Relaxed crystal structures

Li2ZnSb (F-43m), relaxed in r2SCAN+rVV10:
{"group": "F-43m", "cell": {"a": 6.664}, "sites": [["Sb", "4a", 0, 0, 0], ["Zn", "4c", 0.25, 0.25, 0.25], ["Li", "4b", 0.5, 0.5, 0.5], ["Li", "4d", 0.75, 0.75, 0.75]]}

Li2ZnSb (Fm-3m), relaxed in r2SCAN+rVV10:
{"group": "Fm-3m", "cell": {"a": 6.501}, "sites": [["Sb", "4a", 0, 0, 0], ["Zn", "4b", 0.5, 0.5, 0.5], ["Li", "8c", 0.25, 0.25, 0.25]]}

Li2HgZn (Fm-3m), relaxed in r2SCAN+rVV10:
{"group": "Fm-3m", "cell": {"a": 6.296}, "sites": [["Hg", "4a", 0, 0, 0], ["Zn", "4b", 0.5, 0.5, 0.5], ["Li", "8c", 0.25, 0.25, 0.25]]}

Li2ZnGa (F-43m), relaxed in r2SCAN+rVV10:
{"group": "F-43m", "cell": {"a": 6.083}, "sites": [["Ga", "4a", 0, 0, 0], ["Zn", "4c", 0.25, 0.25, 0.25], ["Li", "4b", 0.5, 0.5, 0.5], ["Li", "4d", 0.75, 0.75, 0.75]]}

Li2ZnGa (F-43m), relaxed in PBEsol:
{"group": "F-43m", "cell": {"a": 6.072}, "sites": [["Ga", "4a", 0, 0, 0], ["Zn", "4c", 0.25, 0.25, 0.25], ["Li", "4b", 0.5, 0.5, 0.5], ["Li", "4d", 0.75, 0.75, 0.75]]}

Li2ZnAl (F-43m), relaxed in r2SCAN+rVV10:
{"group": "F-43m", "cell": {"a": 6.159}, "sites": [["Al", "4a", 0, 0, 0], ["Zn", "4c", 0.25, 0.25, 0.25], ["Li", "4b", 0.5, 0.5, 0.5], ["Li", "4d", 0.75, 0.75, 0.75]]}

Li2HgZn (F-43m), relaxed in r2SCAN+rVV10:
{"group": "F-43m", "cell": {"a": 6.312}, "sites": [["Hg", "4a", 0, 0, 0], ["Zn", "4c", 0.25, 0.25, 0.25], ["Li", "4b", 0.5, 0.5, 0.5], ["Li", "4d", 0.75, 0.75, 0.75]]}

Li2ZnIn (F-43m), relaxed in r2SCAN+rVV10:
{"group": "F-43m", "cell": {"a": 6.405}, "sites": [["In", "4a", 0, 0, 0], ["Zn", "4c", 0.25, 0.25, 0.25], ["Li", "4b", 0.5, 0.5, 0.5], ["Li", "4d", 0.75, 0.75, 0.75]]}

Li2CdZn (F-43m), relaxed in r2SCAN+rVV10:
{"group": "F-43m", "cell": {"a": 6.362}, "sites": [["Cd", "4a", 0, 0, 0], ["Zn", "4c", 0.25, 0.25, 0.25], ["Li", "4b", 0.5, 0.5, 0.5], ["Li", "4d", 0.75, 0.75, 0.75]]}

Li2ZnGa (R-3m), relaxed in r2SCAN+rVV10:
{"group": "R-3m", "cell": {"a": 4.302, "c": 21.112}, "sites": [["Zn", "6c", 0, 0, 0.0619], ["Li", "6c", 0, 0, 0.1859], ["Li", "6c", 0, 0, 0.3109], ["Ga", "6c", 0, 0, 0.4368]]}

Li2ZnGa (P63/mmc), relaxed in r2SCAN+rVV10:
{"group": "P6_3/mmc", "cell": {"a": 4.257, "c": 8.432}, "sites": [["Zn", "2b", 0, 0, 0.25], ["Ga", "2c", "1/3", "2/3", 0.25], ["Li", "4f", "1/3", "2/3", 0.5864]]}
